Relaxed surfaces of La3VO6 (Cmc21)

Miller indices refer to the conventional cell with roughly a = 9.5 Å, b = 11.9 Å, c = 5.8 Å. A slab's termination, or an adsorbate's site, needn't be the most stable one. Unless it was free, the lattice is the bulk crystal's, which may come from another functional.

A (350) slab (24 La, 48 O and 8 V atoms, net moment 16 μB), relaxed in r2SCAN+U with the first 22 atoms held:
80
Lattice="5.7422 0 0 0 29.4915 0 0 0 22.2186" pbc="T T F"
O 1.5 4.878 6.824
O 1.785 14.432 6.857
O 1.352 24.614 6.891
La 0.125 6.623 7.028
O 4.388 18.357 7.003
O 4.091 28.411 6.992
O 4.239 8.596 7.06
La 5.417 20.522 7.076
La 2.623 26.757 7.081
La 2.922 0.94 7.241
V 2.601 12.911 7.24
La 2.697 16.702 7.237
O 1.404 28.567 7.248
La 5.494 10.323 7.26
O 4.331 12.709 7.297
O 4.518 22.846 7.326
O 1.244 8.709 7.352
V 5.437 24.377 7.362
O 4.227 2.836 7.552
O 1.448 18.951 7.552
O 1.469 11.996 8.461
O 4.498 25.59 8.469
O 1.405 21.532 8.479
La 2.667 4.451 8.62
O 1.496 2.162 8.845
La 5.521 28.122 8.832
O 4.329 6.254 8.9
La 2.909 8.217 8.893
La 5.707 14.108 8.861
O 4.127 15.946 8.852
V 2.422 19.993 8.851
V 5.335 2.316 8.951
La 2.619 23.668 8.989
O 1.388 6.409 9.111
O 1.313 16.169 9.104
O 4.335 20.189 9.095
O 4.289 0.674 9.181
La 5.49 17.906 9.261
O 1.785 26.335 9.326
O 4.513 10.397 9.509
O 1.535 19.296 10.355
O 4.6 3.158 10.479
La 2.553 11.722 10.484
O 4.099 13.523 10.6
O 4.131 23.239 10.607
O 1.376 28.907 10.593
O 1.371 8.975 10.684
La 5.715 6.399 10.868
O 1.191 13.725 10.948
La 2.794 15.572 10.927
La 5.732 21.458 10.887
O 1.335 23.475 10.929
V 2.415 27.263 10.869
La 2.719 1.389 10.959
V 5.333 9.914 11.148
O 4.301 27.534 11.054
La 5.446 25.218 11.312
O 4.323 17.54 11.435
O 1.597 4.276 11.467
O 4.366 8.323 11.539
O 0.886 10.985 12.198
O 3.897 11.008 12.294
O 1.329 26.764 12.282
O 4.079 20.919 12.392
V 2.663 5.309 12.517
La 5.32 12.953 12.457
O 1.402 16.924 12.52
La 2.594 19.278 12.478
O 4.274 1.079 12.617
La 5.508 2.979 12.638
La 0.049 28.815 12.565
O 1.238 1.296 12.748
O 4.384 5.198 12.749
La 2.457 9.025 12.658
V 5.417 16.658 12.653
O 1.352 21.047 12.739
La 2.926 22.952 12.678
O 1.688 6.819 12.753
O 4.504 15.181 12.992
O 4.42 24.55 13.08

A (350) slab with O2H added as an adsorbate (1 H, 24 La, 50 O and 8 V atoms, net moment 15 μB), relaxed in r2SCAN+U with the first 22 atoms held:
83
Lattice="5.7422 0 0 0 29.4915 0 0 0 22.2186" pbc="T T F"
O 1.5 4.878 6.824
O 1.785 14.432 6.857
O 1.352 24.614 6.891
La 0.125 6.623 7.028
O 4.388 18.357 7.003
O 4.091 28.411 6.992
O 4.239 8.596 7.06
La 5.417 20.522 7.076
La 2.623 26.757 7.081
La 2.922 0.94 7.241
V 2.601 12.911 7.24
La 2.697 16.702 7.237
O 1.404 28.567 7.248
La 5.494 10.323 7.26
O 4.331 12.709 7.297
O 4.518 22.846 7.326
O 1.244 8.709 7.352
V 5.437 24.377 7.362
O 4.227 2.836 7.552
O 1.448 18.951 7.552
O 1.469 11.996 8.461
O 4.498 25.59 8.469
O 1.421 21.53 8.474
La 2.621 4.427 8.597
O 4.267 6.168 8.793
O 4.162 15.943 8.848
V 2.44 19.985 8.84
La 5.523 28.146 8.836
O 1.474 2.167 8.85
La 2.891 8.197 8.875
La 0.018 14.113 8.862
V 5.314 2.357 8.99
La 2.633 23.644 8.984
O 1.362 16.183 9.119
O 4.354 20.185 9.1
O 4.271 0.718 9.216
O 1.296 6.401 9.163
La 5.519 17.897 9.27
O 1.771 26.37 9.321
O 4.429 10.301 9.371
O 1.573 19.298 10.354
O 4.658 3.336 10.493
La 2.687 11.77 10.493
O 4.25 13.498 10.635
O 4.154 23.226 10.596
O 1.383 28.949 10.595
O 1.492 9.387 10.663
La 5.489 6.005 10.783
V 5.341 9.648 10.859
O 1.31 13.731 10.902
La 2.899 15.551 10.937
La 0.026 21.445 10.891
O 1.358 23.477 10.93
V 2.412 27.294 10.86
La 2.672 1.453 10.987
O 4.304 27.543 11.034
O 4.29 8.125 11.282
La 5.459 25.217 11.282
O 4.417 17.504 11.463
O 1.518 4.28 11.554
O 4.377 10.752 12.115
O 1.319 26.794 12.267
O 4.126 20.92 12.401
La 5.605 12.864 12.491
O 1.52 16.914 12.517
La 2.654 19.265 12.468
La 0.02 28.815 12.548
O 4.233 1.095 12.622
O 1.584 6.883 12.611
O 1.589 11.307 12.623
La 2.6 9.142 12.65
V 5.538 16.604 12.666
O 1.402 21.036 12.731
La 2.957 22.943 12.674
O 1.187 1.309 12.75
La 5.465 2.972 12.823
O 4.056 5.131 12.814
V 2.337 5.312 12.826
O 4.705 15.101 13.018
O 4.425 24.577 13.051
O 1.511 4.432 14.229
O 1.741 5.201 15.489
H 0.871 5.614 15.592

A (350) slab with O2H added as an adsorbate (1 H, 24 La, 50 O and 8 V atoms, net moment 15 μB), relaxed in r2SCAN+U with the first 22 atoms held:
83
Lattice="5.7422 0 0 0 29.4915 0 0 0 22.2186" pbc="T T F"
O 1.5 4.878 6.824
O 1.785 14.432 6.857
O 1.352 24.614 6.891
La 0.125 6.623 7.028
O 4.388 18.357 7.003
O 4.091 28.411 6.992
O 4.239 8.596 7.06
La 5.417 20.522 7.076
La 2.623 26.757 7.081
La 2.922 0.94 7.241
V 2.601 12.911 7.24
La 2.697 16.702 7.237
O 1.404 28.567 7.248
La 5.494 10.323 7.26
O 4.331 12.709 7.297
O 4.518 22.846 7.326
O 1.244 8.709 7.352
V 5.437 24.377 7.362
O 4.227 2.836 7.552
O 1.448 18.951 7.552
O 1.469 11.996 8.461
O 4.498 25.59 8.469
O 1.405 21.522 8.462
La 2.638 4.488 8.647
O 1.445 2.058 8.816
V 2.425 19.966 8.849
La 5.5 28.201 8.803
O 4.335 6.241 8.889
La 2.925 8.219 8.887
La 5.708 14.078 8.868
O 4.128 15.954 8.851
V 5.299 2.3 8.965
O 1.418 6.456 9.037
La 2.613 23.586 8.952
O 1.317 16.182 9.1
O 4.332 20.202 9.09
O 4.231 0.646 9.225
La 5.488 17.883 9.259
O 1.8 26.356 9.385
O 4.545 10.437 9.513
O 1.539 19.317 10.364
O 4.538 3.04 10.523
La 2.57 11.699 10.497
O 4.106 13.537 10.605
O 4.127 23.208 10.574
O 1.398 28.836 10.605
O 1.408 8.996 10.704
La 0.045 6.447 10.872
O 1.201 13.738 10.942
La 2.795 15.551 10.923
La 5.737 21.413 10.895
O 1.326 23.454 10.903
V 2.344 27.289 10.882
La 2.616 1.564 11.025
O 4.149 27.452 10.963
O 1.519 4.304 11.203
V 5.371 9.95 11.153
La 5.402 25.165 11.191
O 4.32 17.582 11.429
O 4.407 8.38 11.55
O 0.915 11.019 12.208
O 1.387 26.734 12.211
O 3.927 11.046 12.304
O 4.083 20.928 12.403
V 2.671 5.16 12.488
O 4.509 5.296 12.514
La 5.333 12.943 12.47
O 1.395 16.955 12.502
La 2.605 19.256 12.484
V 5.408 16.68 12.649
La 5.615 28.869 12.58
O 4.067 0.937 12.739
O 1.009 1.2 12.653
La 5.437 3.123 12.684
O 1.825 6.767 12.746
La 2.509 8.966 12.675
O 1.365 21.05 12.743
La 2.92 22.936 12.659
O 4.504 15.214 12.991
O 4.402 24.594 12.988
O 2.586 3.383 13.242
H 3.417 1.93 14.074
O 3.369 2.868 14.408

A (350) slab with O2H added as an adsorbate (1 H, 24 La, 50 O and 8 V atoms, net moment 13 μB), relaxed in r2SCAN+U with the first 22 atoms held:
83
Lattice="5.7422 0 0 0 29.4915 0 0 0 22.2186" pbc="T T F"
O 1.5 4.878 6.824
O 1.785 14.432 6.857
O 1.352 24.614 6.891
La 0.125 6.623 7.028
O 4.388 18.357 7.003
O 4.091 28.411 6.992
O 4.239 8.596 7.06
La 5.417 20.522 7.076
La 2.623 26.757 7.081
La 2.922 0.94 7.241
V 2.601 12.911 7.24
La 2.697 16.702 7.237
O 1.404 28.567 7.248
La 5.494 10.323 7.26
O 4.331 12.709 7.297
O 4.518 22.846 7.326
O 1.244 8.709 7.352
V 5.437 24.377 7.362
O 4.227 2.836 7.552
O 1.448 18.951 7.552
O 1.469 11.996 8.461
O 4.498 25.59 8.469
O 1.404 21.516 8.465
La 2.629 4.486 8.648
O 1.439 2.051 8.815
La 5.5 28.209 8.804
O 4.329 6.227 8.863
La 2.935 8.208 8.897
La 5.726 14.088 8.861
O 4.137 15.961 8.857
V 2.426 19.966 8.861
V 5.294 2.304 8.968
O 1.41 6.452 9.043
La 2.609 23.587 8.951
O 1.335 16.185 9.089
O 4.333 20.195 9.091
O 4.229 0.647 9.228
La 5.503 17.885 9.246
O 1.798 26.353 9.386
O 4.505 10.417 9.493
O 1.543 19.312 10.376
O 4.526 3.05 10.521
La 2.637 11.717 10.471
O 4.153 13.541 10.619
O 4.121 23.208 10.572
O 1.399 28.836 10.607
O 1.255 8.906 10.749
La 0.013 6.475 10.858
O 1.259 13.737 10.912
La 2.809 15.554 10.919
La 5.725 21.413 10.901
O 1.318 23.452 10.9
V 2.34 27.29 10.883
La 2.606 1.573 11.03
O 4.145 27.453 10.962
V 5.423 9.969 11.109
O 1.501 4.305 11.206
La 5.397 25.169 11.186
O 4.216 8.37 11.277
O 4.358 17.614 11.467
O 1.048 11.039 12.173
O 1.378 26.73 12.208
O 4.083 10.991 12.261
O 4.06 20.933 12.4
V 2.649 5.167 12.489
O 4.487 5.327 12.518
La 5.434 12.944 12.452
O 1.421 16.93 12.501
La 2.581 19.27 12.524
O 0.984 1.217 12.64
La 2.561 8.924 12.637
V 5.436 16.68 12.574
La 5.603 28.878 12.579
O 4.048 0.929 12.744
La 5.425 3.147 12.674
La 2.91 22.948 12.658
O 1.795 6.767 12.775
O 1.346 21.06 12.757
O 4.6 15.216 12.997
O 4.394 24.599 12.983
O 2.584 3.381 13.227
H 3.423 1.935 14.069
O 3.365 2.877 14.396

A (350) slab (24 La, 48 O and 8 V atoms, net moment 14.1 μB), relaxed in r2SCAN+U with the first 22 atoms held:
80
Lattice="5.7422 0 0 0 29.4915 0 0 0 22.2186" pbc="T T F"
O 1.5 4.878 6.824
O 1.785 14.432 6.857
O 1.352 24.614 6.891
La 0.125 6.623 7.028
O 4.388 18.357 7.003
O 4.091 28.411 6.992
O 4.239 8.596 7.06
La 5.417 20.522 7.076
La 2.623 26.757 7.081
La 2.922 0.94 7.241
V 2.601 12.911 7.24
La 2.697 16.702 7.237
O 1.404 28.567 7.248
La 5.494 10.323 7.26
O 4.331 12.709 7.297
O 4.518 22.846 7.326
O 1.244 8.709 7.352
V 5.437 24.377 7.362
O 4.227 2.836 7.552
O 1.448 18.951 7.552
O 1.469 11.996 8.461
O 4.498 25.59 8.469
O 1.409 21.525 8.464
La 2.628 4.478 8.638
O 1.475 2.049 8.819
O 4.29 6.192 8.81
V 2.427 19.963 8.846
La 5.512 28.21 8.807
La 2.9 8.192 8.871
La 5.703 14.065 8.88
O 4.125 15.951 8.853
La 2.623 23.578 8.949
V 5.331 2.343 8.955
O 1.324 6.414 9.107
O 1.315 16.179 9.104
O 4.333 20.207 9.088
O 4.272 0.679 9.218
La 5.487 17.874 9.263
O 1.814 26.392 9.384
O 4.571 10.41 9.515
O 1.539 19.322 10.363
O 4.647 3.173 10.501
La 2.542 11.657 10.499
O 1.564 9.23 10.604
O 4.101 13.523 10.609
O 4.14 23.218 10.574
O 1.441 28.876 10.619
La 5.581 6.22 10.859
La 2.789 15.53 10.926
La 0.006 21.414 10.892
O 1.338 23.466 10.904
V 2.384 27.31 10.883
La 2.723 1.57 10.992
O 1.186 13.723 10.962
O 4.187 27.492 10.98
V 5.389 9.925 11.157
La 5.416 25.171 11.198
O 1.628 4.052 11.345
O 4.317 17.576 11.43
O 4.507 8.293 11.547
O 1.417 26.761 12.211
O 0.875 11.001 12.264
O 3.908 10.959 12.283
V 2.676 5.21 12.385
O 4.092 20.927 12.396
O 1.677 6.74 12.513
La 5.309 12.913 12.473
O 1.392 16.957 12.496
La 2.61 19.248 12.475
O 4.309 1.073 12.6
La 2.514 8.9 12.604
V 5.406 16.668 12.647
La 0.019 28.907 12.596
La 5.598 3.048 12.724
O 1.377 21.055 12.738
La 2.934 22.931 12.655
O 1.267 1.204 12.796
O 4.397 5.084 12.775
O 4.506 15.203 12.996
O 4.416 24.602 12.989

A (350) slab (24 La, 48 O and 8 V atoms, net moment 16 μB), relaxed in r2SCAN+U with the first 22 atoms held:
80
Lattice="5.7422 0 0 0 29.4915 0 0 0 22.2186" pbc="T T F"
O 1.5 4.878 6.824
O 1.785 14.432 6.857
O 1.352 24.614 6.891
La 0.125 6.623 7.028
O 4.388 18.357 7.003
O 4.091 28.411 6.992
O 4.239 8.596 7.06
La 5.417 20.522 7.076
La 2.623 26.757 7.081
La 2.922 0.94 7.241
V 2.601 12.911 7.24
La 2.697 16.702 7.237
O 1.404 28.567 7.248
La 5.494 10.323 7.26
O 4.331 12.709 7.297
O 4.518 22.846 7.326
O 1.244 8.709 7.352
V 5.437 24.377 7.362
O 4.227 2.836 7.552
O 1.448 18.951 7.552
O 1.469 11.996 8.461
O 4.498 25.59 8.469
O 1.419 21.531 8.473
La 2.629 4.436 8.6
O 4.278 6.17 8.806
O 4.16 15.947 8.846
V 2.438 19.984 8.839
La 5.52 28.139 8.835
O 1.466 2.164 8.853
La 2.895 8.203 8.881
La 0.015 14.114 8.86
V 5.308 2.347 8.984
La 2.632 23.642 8.983
O 1.36 16.187 9.116
O 4.351 20.188 9.1
O 4.264 0.71 9.213
O 1.312 6.402 9.167
La 5.516 17.897 9.268
O 1.771 26.371 9.322
O 4.422 10.311 9.366
O 1.569 19.301 10.354
O 4.626 3.295 10.498
La 2.685 11.779 10.495
O 4.245 13.513 10.633
O 4.152 23.227 10.597
O 1.367 28.94 10.605
O 1.484 9.414 10.656
La 5.522 6.058 10.815
V 5.336 9.666 10.856
O 1.304 13.739 10.897
La 2.894 15.555 10.934
La 0.023 21.442 10.891
O 1.357 23.474 10.929
V 2.41 27.287 10.864
La 2.654 1.434 10.985
O 4.3 27.534 11.037
O 4.288 8.142 11.286
La 5.456 25.208 11.287
O 4.41 17.511 11.461
O 1.498 4.255 11.601
O 4.38 10.776 12.11
O 1.32 26.786 12.273
O 4.124 20.922 12.404
La 5.601 12.873 12.493
O 1.511 16.921 12.516
La 2.651 19.261 12.465
O 4.23 1.075 12.601
V 2.521 5.416 12.61
O 1.6 6.95 12.607
O 1.592 11.335 12.637
La 0.018 28.797 12.56
La 5.446 2.959 12.75
La 2.582 9.163 12.66
V 5.529 16.613 12.669
O 1.398 21.035 12.732
La 2.953 22.939 12.674
O 1.191 1.291 12.789
O 4.223 5.134 12.883
O 4.697 15.113 13.026
O 4.423 24.576 13.057

A (350) slab with O added as an adsorbate (24 La, 49 O and 8 V atoms, net moment 14 μB), relaxed in r2SCAN+U with the first 22 atoms held:
81
Lattice="5.7422 0 0 0 29.4915 0 0 0 22.2186" pbc="T T F"
O 1.5 4.878 6.824
O 1.785 14.432 6.857
O 1.352 24.614 6.891
La 0.125 6.623 7.028
O 4.388 18.357 7.003
O 4.091 28.411 6.992
O 4.239 8.596 7.06
La 5.417 20.522 7.076
La 2.623 26.757 7.081
La 2.922 0.94 7.241
V 2.601 12.911 7.24
La 2.697 16.702 7.237
O 1.404 28.567 7.248
La 5.494 10.323 7.26
O 4.331 12.709 7.297
O 4.518 22.846 7.326
O 1.244 8.709 7.352
V 5.437 24.377 7.362
O 4.227 2.836 7.552
O 1.448 18.951 7.552
O 1.469 11.996 8.461
O 4.498 25.59 8.469
O 1.413 21.515 8.45
La 2.67 4.495 8.619
O 1.494 2.124 8.835
La 5.691 14.144 8.843
O 4.122 15.945 8.839
La 5.502 28.143 8.799
V 5.339 2.312 8.936
O 4.322 6.273 8.9
La 2.899 8.259 8.902
V 2.426 19.929 8.877
La 2.63 23.482 8.947
O 1.391 6.406 9.102
O 1.295 16.179 9.062
O 4.331 20.235 9.073
O 4.273 0.672 9.205
La 5.489 17.893 9.301
O 1.811 26.482 9.385
O 4.473 10.362 9.497
O 1.528 19.345 10.379
O 4.633 3.124 10.482
La 2.517 11.793 10.492
O 4.073 13.511 10.553
O 4.152 23.228 10.575
O 1.399 28.912 10.615
O 1.223 8.821 10.742
La 5.719 6.554 10.862
O 1.159 13.737 10.938
La 0.019 21.372 10.934
O 1.34 23.476 10.909
V 2.363 27.349 10.9
La 2.712 1.525 10.97
La 2.756 15.636 10.968
O 4.166 27.577 11.002
V 5.236 9.936 11.174
La 5.4 25.133 11.206
O 4.172 17.598 11.302
O 1.694 4.152 11.486
O 4.236 8.336 11.532
O 0.83 10.977 12.16
O 1.412 26.847 12.239
O 3.825 11.002 12.307
O 1.147 16.995 12.322
La 5.27 13.103 12.441
O 4.06 20.938 12.354
V 2.667 5.356 12.528
O 4.264 1.124 12.628
La 5.551 3.07 12.616
La 2.626 19.198 12.629
La 5.719 28.916 12.575
O 4.402 5.21 12.679
La 2.368 9.107 12.672
La 2.922 22.893 12.668
O 1.217 1.27 12.754
O 1.652 6.774 12.822
O 4.451 15.229 12.81
V 5.153 16.974 12.804
O 1.379 21.091 12.787
O 4.38 24.664 12.982
O 4.444 17.985 13.939

A (350) slab with O added as an adsorbate (24 La, 49 O and 8 V atoms, net moment 14 μB), relaxed in r2SCAN+U with the first 22 atoms held:
81
Lattice="5.7422 0 0 0 29.4915 0 0 0 22.2186" pbc="T T F"
O 1.5 4.878 6.824
O 1.785 14.432 6.857
O 1.352 24.614 6.891
La 0.125 6.623 7.028
O 4.388 18.357 7.003
O 4.091 28.411 6.992
O 4.239 8.596 7.06
La 5.417 20.522 7.076
La 2.623 26.757 7.081
La 2.922 0.94 7.241
V 2.601 12.911 7.24
La 2.697 16.702 7.237
O 1.404 28.567 7.248
La 5.494 10.323 7.26
O 4.331 12.709 7.297
O 4.518 22.846 7.326
O 1.244 8.709 7.352
V 5.437 24.377 7.362
O 4.227 2.836 7.552
O 1.448 18.951 7.552
O 1.469 11.996 8.461
O 4.498 25.59 8.469
O 1.406 21.51 8.489
La 2.651 4.441 8.618
La 5.519 28.119 8.832
O 1.483 2.166 8.853
O 4.312 6.221 8.885
La 2.909 8.218 8.887
La 5.679 14.094 8.855
O 4.109 15.947 8.859
V 2.423 19.97 8.897
V 5.322 2.32 8.965
La 2.621 23.635 8.98
O 1.362 6.416 9.145
O 1.292 16.146 9.079
O 4.343 20.173 9.093
O 4.277 0.679 9.187
La 5.506 17.908 9.234
O 1.776 26.34 9.319
O 4.556 10.402 9.517
O 1.545 19.271 10.388
O 4.594 3.181 10.494
La 2.534 11.7 10.486
O 1.55 9.232 10.629
O 4.072 13.546 10.612
O 4.14 23.222 10.591
O 1.367 28.9 10.597
La 5.635 6.262 10.865
O 1.16 13.725 10.938
La 2.726 15.561 10.894
La 5.741 21.428 10.907
O 1.339 23.456 10.923
V 2.412 27.253 10.866
La 2.693 1.371 10.967
O 4.299 27.53 11.044
V 5.372 9.952 11.171
La 5.445 25.198 11.283
O 4.239 17.521 11.364
O 1.553 4.243 11.504
O 4.485 8.319 11.573
O 0.865 11.043 12.26
O 3.908 11.007 12.288
O 4.042 20.899 12.349
O 1.324 26.751 12.275
O 1.109 16.925 12.4
V 2.623 5.294 12.522
La 5.304 12.994 12.457
O 4.25 1.043 12.617
O 1.692 6.846 12.623
La 2.508 9.037 12.641
La 2.589 19.272 12.641
La 0.037 28.775 12.569
La 5.473 2.934 12.678
V 5.152 16.909 12.75
La 2.924 22.944 12.667
O 1.218 1.272 12.761
O 4.336 5.149 12.812
O 1.347 21.056 12.786
O 4.495 15.303 12.912
O 4.411 24.562 13.051
O 4.659 17.909 13.958

A (350) slab with O added as an adsorbate (24 La, 49 O and 8 V atoms, net moment 14 μB), relaxed in r2SCAN+U with the first 22 atoms held:
81
Lattice="5.7422 0 0 0 29.4915 0 0 0 22.2186" pbc="T T F"
O 1.5 4.878 6.824
O 1.785 14.432 6.857
O 1.352 24.614 6.891
La 0.125 6.623 7.028
O 4.388 18.357 7.003
O 4.091 28.411 6.992
O 4.239 8.596 7.06
La 5.417 20.522 7.076
La 2.623 26.757 7.081
La 2.922 0.94 7.241
V 2.601 12.911 7.24
La 2.697 16.702 7.237
O 1.404 28.567 7.248
La 5.494 10.323 7.26
O 4.331 12.709 7.297
O 4.518 22.846 7.326
O 1.244 8.709 7.352
V 5.437 24.377 7.362
O 4.227 2.836 7.552
O 1.448 18.951 7.552
O 1.469 11.996 8.461
O 4.498 25.59 8.469
O 1.405 21.51 8.494
La 2.664 4.449 8.62
La 5.678 14.099 8.847
La 5.519 28.118 8.832
O 1.494 2.17 8.854
O 4.326 6.252 8.903
La 2.909 8.221 8.894
O 4.107 15.947 8.86
V 2.422 19.972 8.898
V 5.331 2.317 8.957
La 2.62 23.641 8.984
O 1.385 6.419 9.121
O 1.29 16.148 9.078
O 4.343 20.173 9.095
O 4.287 0.674 9.178
La 5.505 17.911 9.235
O 1.779 26.333 9.323
O 4.52 10.411 9.517
O 1.545 19.268 10.389
O 4.586 3.156 10.485
La 2.533 11.714 10.489
O 4.063 13.542 10.608
O 4.137 23.225 10.594
O 1.369 28.897 10.594
O 1.413 9.07 10.676
La 5.699 6.38 10.873
O 1.157 13.724 10.93
La 2.723 15.565 10.895
La 5.738 21.433 10.909
O 1.335 23.461 10.927
V 2.412 27.252 10.868
La 2.712 1.364 10.959
O 4.297 27.538 11.047
V 5.343 9.948 11.161
La 5.445 25.207 11.288
O 4.244 17.52 11.365
O 1.564 4.3 11.488
O 4.406 8.346 11.567
O 0.87 11.036 12.222
O 3.895 11.042 12.3
O 4.04 20.898 12.349
O 1.315 26.756 12.279
O 1.11 16.913 12.403
V 2.649 5.313 12.521
La 5.301 12.994 12.454
O 4.261 1.065 12.623
La 5.485 2.963 12.65
La 2.589 19.277 12.64
La 0.042 28.795 12.567
O 1.222 1.295 12.739
O 1.699 6.849 12.73
La 2.472 9.044 12.661
La 2.923 22.951 12.67
O 4.371 5.205 12.75
V 5.152 16.902 12.752
O 1.345 21.054 12.786
O 4.488 15.297 12.909
O 4.4 24.565 13.054
O 4.663 17.895 13.965

A (350) slab with O added as an adsorbate (24 La, 49 O and 8 V atoms, net moment 14 μB), relaxed in r2SCAN+U with the first 22 atoms held:
81
Lattice="5.7422 0 0 0 29.4915 0 0 0 22.2186" pbc="T T F"
O 1.5 4.878 6.824
O 1.785 14.432 6.857
O 1.352 24.614 6.891
La 0.125 6.623 7.028
O 4.388 18.357 7.003
O 4.091 28.411 6.992
O 4.239 8.596 7.06
La 5.417 20.522 7.076
La 2.623 26.757 7.081
La 2.922 0.94 7.241
V 2.601 12.911 7.24
La 2.697 16.702 7.237
O 1.404 28.567 7.248
La 5.494 10.323 7.26
O 4.331 12.709 7.297
O 4.518 22.846 7.326
O 1.244 8.709 7.352
V 5.437 24.377 7.362
O 4.227 2.836 7.552
O 1.448 18.951 7.552
O 1.469 11.996 8.461
O 4.498 25.59 8.469
O 1.415 21.515 8.452
La 2.676 4.486 8.614
O 1.506 2.125 8.829
La 5.69 14.145 8.843
O 4.122 15.943 8.84
La 5.504 28.146 8.8
V 5.351 2.31 8.93
O 4.323 6.276 8.9
La 2.898 8.255 8.9
V 2.427 19.931 8.875
La 2.63 23.488 8.947
O 1.393 6.4 9.107
O 1.295 16.177 9.063
O 4.335 20.231 9.073
O 4.279 0.674 9.202
La 5.49 17.895 9.302
O 1.81 26.476 9.384
O 4.472 10.358 9.5
O 1.528 19.344 10.379
O 4.671 3.127 10.48
La 2.515 11.79 10.493
O 4.072 13.507 10.554
O 4.153 23.225 10.573
O 1.405 28.913 10.616
O 1.227 8.82 10.743
La 5.715 6.55 10.858
O 1.158 13.734 10.941
La 0.02 21.375 10.932
O 1.342 23.474 10.909
V 2.368 27.348 10.897
La 2.728 1.529 10.977
La 2.755 15.636 10.969
O 4.17 27.576 10.998
V 5.236 9.933 11.175
La 5.403 25.136 11.202
O 4.168 17.596 11.3
O 1.771 4.073 11.491
O 4.243 8.333 11.538
O 0.828 10.972 12.162
O 1.416 26.842 12.236
O 3.821 10.995 12.307
O 1.141 16.998 12.322
La 5.267 13.101 12.44
O 4.058 20.935 12.351
V 2.692 5.336 12.517
O 4.286 1.129 12.627
La 5.582 3.061 12.616
La 2.624 19.201 12.628
La 5.732 28.909 12.58
O 4.429 5.2 12.68
La 2.369 9.099 12.67
La 2.923 22.894 12.664
O 1.238 1.251 12.768
O 1.67 6.747 12.796
O 4.449 15.228 12.81
V 5.149 16.973 12.802
O 1.377 21.093 12.786
O 4.383 24.664 12.975
O 4.44 17.981 13.938

A (350) slab with O added as an adsorbate (24 La, 49 O and 8 V atoms, net moment 14 μB), relaxed in r2SCAN+U with the first 22 atoms held:
81
Lattice="5.7422 0 0 0 29.4915 0 0 0 22.2186" pbc="T T F"
O 1.5 4.878 6.824
O 1.785 14.432 6.857
O 1.352 24.614 6.891
La 0.125 6.623 7.028
O 4.388 18.357 7.003
O 4.091 28.411 6.992
O 4.239 8.596 7.06
La 5.417 20.522 7.076
La 2.623 26.757 7.081
La 2.922 0.94 7.241
V 2.601 12.911 7.24
La 2.697 16.702 7.237
O 1.404 28.567 7.248
La 5.494 10.323 7.26
O 4.331 12.709 7.297
O 4.518 22.846 7.326
O 1.244 8.709 7.352
V 5.437 24.377 7.362
O 4.227 2.836 7.552
O 1.448 18.951 7.552
O 1.469 11.996 8.461
O 4.498 25.59 8.469
O 1.42 21.513 8.449
La 2.66 4.48 8.617
O 1.501 2.117 8.825
La 5.716 14.156 8.833
O 4.136 15.945 8.835
La 5.504 28.154 8.8
V 5.347 2.312 8.93
O 4.309 6.25 8.864
La 2.905 8.239 8.903
V 2.433 19.932 8.874
La 2.635 23.49 8.949
O 1.371 6.394 9.127
O 1.313 16.184 9.064
O 4.341 20.23 9.076
O 4.276 0.677 9.204
La 5.5 17.899 9.296
O 1.812 26.483 9.382
O 4.436 10.335 9.489
O 1.547 19.338 10.38
O 4.675 3.134 10.481
La 2.585 11.811 10.469
O 4.134 13.514 10.563
O 4.161 23.221 10.572
O 1.403 28.917 10.618
La 5.651 6.552 10.848
O 1.112 8.805 10.786
O 1.219 13.754 10.917
La 0.034 21.372 10.936
O 1.349 23.474 10.911
V 2.367 27.353 10.897
La 2.721 1.537 10.982
La 2.795 15.646 10.971
O 4.168 27.58 10.997
V 5.321 9.976 11.126
La 5.407 25.138 11.198
O 4.081 8.302 11.289
O 4.211 17.598 11.309
O 1.779 4.038 11.495
O 0.994 11.013 12.136
O 1.412 26.841 12.232
O 4.011 10.936 12.261
O 1.189 16.989 12.339
La 5.371 13.112 12.429
O 4.082 20.94 12.364
V 2.66 5.332 12.517
O 4.281 1.134 12.627
La 5.577 3.067 12.618
La 2.445 9.062 12.622
La 2.653 19.202 12.634
La 5.728 28.915 12.583
O 4.401 5.202 12.685
La 2.935 22.897 12.665
O 1.231 1.251 12.775
O 1.646 6.744 12.797
O 4.505 15.223 12.81
V 5.192 16.971 12.81
O 1.399 21.086 12.786
O 4.383 24.674 12.971
O 4.479 17.977 13.945
